Relaxed structures: F-43m GaAs(100) on Pnma YCuS2(100)

6 cells of GaAs(100) on 4 of YCuS2(100), with [011] along [010]; the film is strained by +4.0% and −1.6% in the plane and −1.0% along its normal. The learned potential PET-MAD placed the film on the substrate, for up to three pairs of terminations. DFT then relaxed up to 6 Å on each side of the interface, with the rest of the substrate held and the rest of the film rigid, and the same atoms of each slab alone.

The interface (48 As, 24 Cu, 48 Ga, 48 S and 24 Y atoms), relaxed in r2SCAN+rVV10:
192
Lattice="-7.8602 0 0 -3.9301 -12.4583 0 0 0 56" pbc="T T F"
S -8.839 -7.745 7.553
S -4.909 -7.745 7.553
S -4.909 -1.516 7.553
S -0.979 -1.516 7.553
Y -6.875 -6.415 8.609
Y -2.944 -6.415 8.609
Y -6.875 -0.186 8.609
Y -2.945 -0.186 8.609
Cu -8.83 -8.601 9.658
Cu -4.9 -8.601 9.658
Cu -4.9 -2.372 9.658
Cu -0.97 -2.372 9.658
S -8.843 -10.948 9.761
S -4.913 -10.948 9.761
S -8.843 -4.719 9.761
S -4.913 -4.719 9.761
Cu -10.807 -10.148 10.885
Cu -6.877 -10.148 10.885
S -6.875 -7.816 10.87
S -2.945 -7.816 10.87
Cu -6.877 -3.919 10.885
Cu -2.947 -3.919 10.885
S -6.875 -1.587 10.87
S -2.945 -1.587 10.87
Y -8.842 -6.251 12.094
Y -4.912 -6.251 12.094
Y -4.912 -0.022 12.094
Y -0.982 -0.022 12.094
S -10.808 -10.967 13.026
S -6.878 -10.967 13.026
S -6.878 -4.738 13.026
S -2.948 -4.738 13.026
S -8.843 -7.852 14.257
S -4.913 -7.852 14.257
S -4.913 -1.623 14.257
S -0.983 -1.623 14.257
Y -10.808 -9.372 15.198
Y -6.878 -9.372 15.198
Y -6.878 -3.143 15.198
Y -2.948 -3.143 15.198
Cu -8.843 -6.995 16.373
Cu -4.913 -6.995 16.373
Cu -4.913 -0.766 16.373
Cu -0.983 -0.766 16.373
S -8.843 -10.888 16.477
S -4.913 -10.888 16.477
S -8.843 -4.659 16.477
S -4.913 -4.659 16.477
S -6.878 -7.799 17.505
S -2.948 -7.799 17.505
S -6.878 -1.57 17.505
S -2.948 -1.57 17.505
Cu -10.808 -11.692 17.609
Cu -6.878 -11.692 17.609
Cu -6.878 -5.463 17.609
Cu -2.948 -5.463 17.609
Y -8.843 -9.316 18.785
Y -4.913 -9.316 18.785
Y -4.913 -3.086 18.785
Y -0.983 -3.086 18.785
S -10.808 -10.835 19.725
S -6.878 -10.835 19.725
S -6.878 -4.606 19.725
S -2.948 -4.606 19.725
S -8.843 -7.721 20.956
S -4.913 -7.721 20.956
S -4.913 -1.491 20.956
S -0.983 -1.491 20.956
Y -10.795 -12.406 21.88
Y -6.891 -12.406 21.88
Y -6.878 -6.226 21.895
Y -2.948 -6.226 21.895
Cu -4.914 -2.366 23.031
Cu -0.986 -2.349 23.039
S -4.913 -10.874 23.098
Cu -8.842 -8.542 23.119
Cu -4.914 -8.517 23.135
S -8.843 -4.661 23.1
S -4.913 -4.717 23.08
S -8.843 -10.884 23.244
Cu -6.861 -3.848 24.038
Cu -2.968 -3.849 24.039
S -6.817 -1.525 24.144
S -3.01 -1.525 24.144
Cu -10.871 -10.052 24.274
Cu -6.817 -10.053 24.275
S -6.914 -7.681 24.345
S -2.912 -7.681 24.345
Y -0.983 -0.176 25.281
Y -4.913 -6.146 25.54
Y -8.843 -12.448 25.604
Y -8.843 -5.849 25.583
S -6.767 -4.337 26.229
S -3.059 -4.337 26.23
S -10.948 -11.043 26.332
S -6.738 -11.044 26.332
Ga -4.914 -3.677 27.745
Ga -4.913 -11.348 28.007
As -4.913 -1.347 28.327
As -0.983 -1.308 28.288
As -4.913 -5.889 28.635
As -8.843 -5.608 28.609
Ga -8.842 -7.907 28.67
As -8.843 -10.148 28.78
As -4.913 -9.192 28.84
Ga -6.904 -1.385 29.841
Ga -2.922 -1.385 29.841
Ga -6.841 -5.627 30.11
Ga -2.985 -5.626 30.11
Ga -10.844 -9.706 30.234
Ga -6.843 -9.706 30.234
As -6.887 -3.454 31.331
As -2.94 -3.454 31.331
As -10.815 -11.87 31.427
As -6.871 -11.87 31.428
As -6.9 -7.625 31.564
As -2.926 -7.625 31.564
Ga -8.843 -3.486 32.828
Ga -4.913 -3.479 32.817
Ga -8.843 -11.822 32.866
Ga -4.913 -11.833 32.877
Ga -4.913 -7.643 32.938
Ga -8.843 -7.634 32.971
As -8.843 -9.726 34.243
As -4.913 -9.726 34.243
As -8.843 -5.573 34.243
As -4.913 -5.573 34.243
As -4.913 -1.42 34.243
As -0.983 -1.42 34.243
Ga -10.808 -9.726 35.679
Ga -6.878 -9.726 35.679
Ga -6.878 -5.573 35.679
Ga -2.948 -5.573 35.679
Ga -6.878 -1.42 35.679
Ga -2.948 -1.42 35.679
As -10.808 -11.802 37.038
As -6.878 -11.802 37.038
As -6.878 -7.649 37.038
As -2.948 -7.649 37.038
As -6.878 -3.497 37.038
As -2.948 -3.497 37.038
Ga -8.843 -11.802 38.475
Ga -4.913 -11.802 38.475
Ga -8.843 -7.649 38.475
Ga -4.913 -7.649 38.475
Ga -8.843 -3.497 38.475
Ga -4.913 -3.497 38.475
As -8.843 -9.726 39.834
As -4.913 -9.726 39.834
As -8.843 -5.573 39.834
As -4.913 -5.573 39.834
As -4.913 -1.42 39.834
As -0.983 -1.42 39.834
Ga -10.808 -9.726 41.27
Ga -6.878 -9.726 41.27
Ga -6.878 -5.573 41.27
Ga -2.948 -5.573 41.27
Ga -6.878 -1.42 41.27
Ga -2.948 -1.42 41.27
As -10.808 -11.802 42.63
As -6.878 -11.802 42.63
As -6.878 -7.649 42.63
As -2.948 -7.649 42.63
As -6.878 -3.497 42.63
As -2.948 -3.497 42.63
Ga -8.843 -11.802 44.066
Ga -4.913 -11.802 44.066
Ga -8.843 -7.649 44.066
Ga -4.913 -7.649 44.066
Ga -8.843 -3.497 44.066
Ga -4.913 -3.497 44.066
As -8.843 -9.728 45.414
As -4.912 -9.723 45.414
As -8.842 -5.57 45.414
As -4.913 -5.575 45.414
As -4.912 -1.417 45.414
As -0.983 -1.423 45.414
Ga -10.809 -9.724 46.882
Ga -6.878 -9.721 46.883
Ga -6.879 -5.572 46.882
Ga -2.948 -5.568 46.883
Ga -6.878 -1.415 46.883
Ga -2.949 -1.419 46.882
As -11.123 -11.796 48.337
As -6.568 -11.798 48.338
As -7.193 -7.644 48.337
As -2.638 -7.645 48.338
As -6.568 -3.493 48.338
As -3.263 -3.491 48.337
Ga -8.845 -11.8 48.465
Ga -4.915 -7.648 48.465
Ga -8.845 -3.495 48.465

The strained slab of F-43m GaAs(100) alone (48 As and 48 Ga atoms), relaxed in r2SCAN+rVV10:
96
Lattice="-7.8602 0 0 -3.9301 -12.4583 0 0 0 33.6" pbc="T T F"
Ga -4.914 -11.818 6.758
As -8.843 -9.966 6.847
As -4.913 -9.516 6.844
Ga -8.843 -7.665 6.758
As -4.913 -5.813 6.847
As -8.844 -5.363 6.845
Ga -4.914 -3.512 6.759
As -0.983 -1.661 6.846
As -4.914 -1.21 6.846
Ga -10.809 -9.741 8.386
Ga -6.878 -9.741 8.387
Ga -6.879 -5.588 8.387
Ga -2.948 -5.588 8.387
Ga -6.879 -1.435 8.387
Ga -2.949 -1.436 8.386
As -10.801 -11.817 9.774
As -6.884 -11.818 9.774
As -6.871 -7.665 9.774
As -2.954 -7.665 9.774
As -6.884 -3.512 9.774
As -2.941 -3.512 9.774
Ga -8.842 -11.817 11.22
Ga -4.913 -11.817 11.211
Ga -8.842 -7.664 11.211
Ga -4.912 -7.664 11.22
Ga -8.842 -3.511 11.22
Ga -4.912 -3.511 11.211
As -8.842 -9.74 12.572
As -4.912 -9.74 12.572
As -8.842 -5.588 12.572
As -4.912 -5.588 12.572
As -4.912 -1.435 12.572
As -0.982 -1.435 12.572
Ga -10.807 -9.741 14.008
Ga -6.877 -9.741 14.008
Ga -6.877 -5.588 14.008
Ga -2.946 -5.588 14.008
Ga -6.877 -1.435 14.008
Ga -2.946 -1.435 14.008
As -10.807 -11.817 15.367
As -6.877 -11.817 15.367
As -6.877 -7.664 15.367
As -2.947 -7.664 15.367
As -6.877 -3.511 15.367
As -2.947 -3.511 15.367
Ga -8.842 -11.817 16.804
Ga -4.912 -11.817 16.804
Ga -8.842 -7.664 16.804
Ga -4.912 -7.664 16.804
Ga -8.842 -3.511 16.804
Ga -4.912 -3.511 16.804
As -8.842 -9.74 18.163
As -4.912 -9.74 18.163
As -8.842 -5.588 18.163
As -4.912 -5.588 18.163
As -4.912 -1.435 18.163
As -0.982 -1.435 18.163
Ga -10.807 -9.741 19.599
Ga -6.877 -9.741 19.599
Ga -6.877 -5.588 19.599
Ga -2.946 -5.588 19.599
Ga -6.877 -1.435 19.599
Ga -2.946 -1.435 19.599
As -10.807 -11.817 20.958
As -6.877 -11.817 20.958
As -6.877 -7.664 20.958
As -2.947 -7.664 20.958
As -6.877 -3.511 20.958
As -2.947 -3.511 20.958
Ga -8.842 -11.817 22.395
Ga -4.912 -11.817 22.395
Ga -8.842 -7.664 22.395
Ga -4.912 -7.664 22.395
Ga -8.842 -3.511 22.395
Ga -4.912 -3.511 22.395
As -8.842 -9.743 23.743
As -4.911 -9.738 23.743
As -8.841 -5.585 23.743
As -4.911 -5.59 23.743
As -4.911 -1.432 23.743
As -0.981 -1.437 23.743
Ga -10.808 -9.739 25.211
Ga -6.877 -9.735 25.212
Ga -6.878 -5.586 25.211
Ga -2.947 -5.583 25.212
Ga -6.877 -1.43 25.212
Ga -2.948 -1.433 25.211
As -11.122 -11.811 26.666
As -6.567 -11.813 26.667
As -7.192 -7.658 26.666
As -2.637 -7.66 26.667
As -6.567 -3.507 26.667
As -3.262 -3.506 26.666
Ga -8.843 -11.815 26.794
Ga -4.913 -7.662 26.794
Ga -8.843 -3.509 26.794

The interface (48 As, 24 Cu, 48 Ga, 48 S and 24 Y atoms), relaxed in r2SCAN+rVV10:
192
Lattice="-7.8602 0 0 -3.9301 -12.4583 0 0 0 56" pbc="T T F"
S -8.839 -7.745 6.674
S -4.909 -7.745 6.674
S -4.909 -1.516 6.674
S -0.979 -1.516 6.674
Y -6.875 -6.415 7.73
Y -2.944 -6.415 7.73
Y -6.875 -0.186 7.73
Y -2.945 -0.186 7.73
Cu -8.83 -8.601 8.779
Cu -4.9 -8.601 8.779
Cu -4.9 -2.372 8.779
Cu -0.97 -2.372 8.779
S -8.843 -10.948 8.882
S -4.913 -10.948 8.882
S -8.843 -4.719 8.882
S -4.913 -4.719 8.882
Cu -10.807 -10.148 10.006
Cu -6.877 -10.148 10.006
S -6.875 -7.816 9.991
S -2.945 -7.816 9.991
Cu -6.877 -3.919 10.006
Cu -2.947 -3.919 10.006
S -6.875 -1.587 9.991
S -2.945 -1.587 9.991
Y -8.842 -6.251 11.215
Y -4.912 -6.251 11.215
Y -4.912 -0.022 11.215
Y -0.982 -0.022 11.215
S -10.808 -10.967 12.147
S -6.878 -10.967 12.147
S -6.878 -4.738 12.147
S -2.948 -4.738 12.147
S -8.843 -7.852 13.378
S -4.913 -7.852 13.378
S -4.913 -1.623 13.378
S -0.983 -1.623 13.378
Y -10.808 -9.372 14.319
Y -6.878 -9.372 14.319
Y -6.878 -3.143 14.319
Y -2.948 -3.143 14.319
Cu -8.843 -6.995 15.494
Cu -4.913 -6.995 15.494
Cu -4.913 -0.766 15.494
Cu -0.983 -0.766 15.494
S -8.843 -10.888 15.598
S -4.913 -10.888 15.598
S -8.843 -4.659 15.598
S -4.913 -4.659 15.598
S -6.878 -7.799 16.626
S -2.948 -7.799 16.626
S -6.878 -1.57 16.626
S -2.948 -1.57 16.626
Cu -10.808 -11.692 16.73
Cu -6.878 -11.692 16.73
Cu -6.878 -5.463 16.73
Cu -2.948 -5.463 16.73
Y -8.843 -9.316 17.905
Y -4.913 -9.316 17.905
Y -4.913 -3.086 17.905
Y -0.983 -3.086 17.905
S -10.808 -10.835 18.846
S -6.878 -10.835 18.846
S -6.878 -4.606 18.846
S -2.948 -4.606 18.846
S -8.843 -7.721 20.077
S -4.913 -7.721 20.077
S -4.913 -1.491 20.077
S -0.983 -1.491 20.077
Y -10.806 -12.434 21.029
Y -6.878 -12.433 21.029
Y -6.865 -6.218 21.009
Y -2.959 -6.215 20.997
Cu -8.82 -8.572 22.195
Cu -4.925 -8.559 22.209
S -8.839 -4.651 22.204
S -4.914 -4.67 22.236
Cu -4.899 -2.335 22.206
Cu -0.99 -2.306 22.214
S -8.817 -10.913 22.379
S -4.934 -10.908 22.381
S -6.875 -7.801 23.344
S -2.94 -7.848 23.324
S -6.878 -1.562 23.308
S -2.943 -1.536 23.303
Cu -6.88 -3.894 23.401
Cu -2.944 -3.878 23.407
Cu -10.807 -10.209 23.464
Cu -6.871 -10.125 23.579
Y -8.896 -6.18 24.379
Y -4.824 -6.2 24.596
Y -4.925 -0.08 24.635
Y -0.966 -0.068 24.647
S -6.928 -4.875 25.464
S -2.861 -4.744 25.502
S -10.797 -10.999 25.693
S -6.887 -11.032 25.795
As -4.977 -2.056 26.591
As -0.91 -2.04 26.61
As -4.88 -7.945 26.833
Ga -6.875 -3.375 27.3
Ga -6.867 -0.416 27.305
Ga -2.953 -2.345 27.971
Ga -6.816 -10.837 28.131
Ga -6.461 -6.916 28.232
Ga -3.314 -6.862 28.327
As -2.945 -4.563 29.242
As -10.676 -9.01 29.317
As -6.846 -4.762 29.304
As -6.958 -8.866 29.549
As -2.913 -0.413 29.483
As -6.844 -0.935 29.602
Ga -4.763 -8.785 30.79
Ga -8.863 -4.612 30.762
Ga -4.854 -4.573 30.804
Ga -4.928 -0.374 30.884
Ga -0.903 -0.397 30.89
Ga -8.961 -8.76 30.963
As -4.879 -10.803 32.234
As -4.886 -6.683 32.169
As -8.811 -6.646 32.209
As -4.868 -2.511 32.205
As -0.97 -2.542 32.191
As -8.816 -10.822 32.277
Ga -10.778 -10.838 33.656
Ga -6.848 -10.838 33.656
Ga -6.848 -6.686 33.656
Ga -2.918 -6.686 33.656
Ga -6.848 -2.533 33.656
Ga -2.918 -2.533 33.656
As -6.849 -8.762 35.015
As -2.919 -8.762 35.015
As -6.849 -4.609 35.015
As -2.919 -4.609 35.015
As -6.849 -0.456 35.015
As -2.919 -0.456 35.015
Ga -8.814 -8.762 36.452
Ga -4.883 -8.762 36.452
Ga -8.813 -4.609 36.452
Ga -4.883 -4.609 36.452
Ga -4.883 -0.457 36.452
Ga -0.953 -0.457 36.452
As -8.814 -10.838 37.811
As -4.884 -10.838 37.811
As -8.814 -6.685 37.811
As -4.884 -6.685 37.811
As -4.884 -2.533 37.811
As -0.954 -2.533 37.811
Ga -10.778 -10.838 39.248
Ga -6.848 -10.838 39.248
Ga -6.848 -6.686 39.248
Ga -2.918 -6.686 39.248
Ga -6.848 -2.533 39.248
Ga -2.918 -2.533 39.248
As -6.849 -8.762 40.607
As -2.919 -8.762 40.607
As -6.849 -4.609 40.607
As -2.919 -4.609 40.607
As -6.849 -0.456 40.607
As -2.919 -0.456 40.607
Ga -8.814 -8.762 42.043
Ga -4.883 -8.762 42.043
Ga -8.813 -4.609 42.043
Ga -4.883 -4.609 42.043
Ga -4.883 -0.457 42.043
Ga -0.953 -0.457 42.043
As -8.814 -10.838 43.402
As -4.884 -10.838 43.402
As -8.814 -6.685 43.402
As -4.884 -6.685 43.402
As -4.884 -2.533 43.402
As -0.954 -2.533 43.402
Ga -10.755 -10.833 44.84
Ga -6.873 -10.833 44.844
Ga -6.825 -6.681 44.84
Ga -2.943 -6.68 44.844
Ga -6.873 -2.527 44.844
Ga -2.895 -2.528 44.84
As -6.852 -8.755 46.226
As -2.92 -8.759 46.224
As -6.85 -4.606 46.224
As -2.922 -4.603 46.226
As -2.92 -0.453 46.224
As -6.852 -0.45 46.226
Ga -4.887 -12.366 47.56
Ga -4.884 -9.306 47.554
Ga -8.817 -8.213 47.56
Ga -8.814 -5.153 47.554
Ga -4.887 -4.06 47.56
Ga -4.884 -1 47.554
As -4.917 -10.831 49.318
As -8.847 -6.678 49.318
As -4.917 -2.525 49.318

The strained slab of F-43m GaAs(100) alone (48 As and 48 Ga atoms), relaxed in r2SCAN+rVV10:
96
Lattice="-7.8602 0 0 -3.9301 -12.4583 0 0 0 35.84" pbc="T T F"
As -4.837 -3.412 6.546
As -0.85 -2.27 6.503
As -4.731 -5.913 6.599
Ga -0.522 -0.092 7.499
Ga -2.887 -2.646 7.9
Ga -6.792 -2.862 7.974
Ga -6.133 -10.956 8.349
Ga -6.283 -6.646 8.293
Ga -3.277 -6.581 8.462
As -2.924 -8.874 9.149
As -6.801 -8.812 9.349
As -6.808 -0.741 9.315
As -3.045 -0.583 9.412
As -6.919 -4.716 9.563
As -2.78 -4.511 9.552
Ga -8.923 -8.771 10.721
Ga -4.743 -8.796 10.81
Ga -0.945 -0.609 10.777
Ga -4.85 -4.618 10.878
Ga -4.953 -0.415 10.879
Ga -8.8 -4.706 11.053
As -4.86 -10.923 12.154
As -8.813 -10.808 12.192
As -8.801 -6.809 12.249
As -4.867 -6.732 12.214
As -4.889 -2.534 12.219
As -0.942 -2.579 12.266
Ga -10.769 -10.886 13.657
Ga -6.839 -10.886 13.657
Ga -6.839 -6.733 13.657
Ga -2.909 -6.733 13.657
Ga -6.839 -2.58 13.657
Ga -2.909 -2.58 13.657
As -6.839 -8.809 15.017
As -2.909 -8.809 15.017
As -6.839 -4.657 15.017
As -2.909 -4.657 15.017
As -6.839 -0.504 15.017
As -2.909 -0.504 15.017
Ga -8.804 -8.81 16.453
Ga -4.874 -8.81 16.453
Ga -8.804 -4.657 16.453
Ga -4.874 -4.657 16.453
Ga -4.874 -0.504 16.453
Ga -0.944 -0.504 16.453
As -8.804 -10.886 17.812
As -4.874 -10.886 17.812
As -8.804 -6.733 17.812
As -4.874 -6.733 17.812
As -4.874 -2.58 17.812
As -0.944 -2.58 17.812
Ga -10.769 -10.886 19.249
Ga -6.839 -10.886 19.249
Ga -6.839 -6.733 19.249
Ga -2.909 -6.733 19.249
Ga -6.839 -2.58 19.249
Ga -2.909 -2.58 19.249
As -6.839 -8.809 20.608
As -2.909 -8.809 20.608
As -6.839 -4.657 20.608
As -2.909 -4.657 20.608
As -6.839 -0.504 20.608
As -2.909 -0.504 20.608
Ga -8.804 -8.81 22.044
Ga -4.874 -8.81 22.044
Ga -8.804 -4.657 22.044
Ga -4.874 -4.657 22.044
Ga -4.874 -0.504 22.044
Ga -0.944 -0.504 22.044
As -8.804 -10.886 23.403
As -4.874 -10.886 23.403
As -8.804 -6.733 23.403
As -4.874 -6.733 23.403
As -4.874 -2.58 23.403
As -0.944 -2.58 23.403
Ga -10.745 -10.881 24.841
Ga -6.863 -10.881 24.845
Ga -6.815 -6.728 24.841
Ga -2.933 -6.728 24.845
Ga -6.863 -2.575 24.845
Ga -2.885 -2.575 24.841
As -6.843 -8.803 26.227
As -2.911 -8.806 26.225
As -6.841 -4.654 26.225
As -2.913 -4.65 26.227
As -6.843 -0.497 26.227
As -2.911 -0.501 26.225
Ga -4.878 -12.413 27.561
Ga -4.875 -9.353 27.555
Ga -8.808 -8.26 27.561
Ga -8.805 -5.2 27.555
Ga -4.877 -4.107 27.561
Ga -4.875 -1.048 27.555
As -4.907 -10.879 29.319
As -8.838 -6.726 29.319
As -4.908 -2.573 29.319
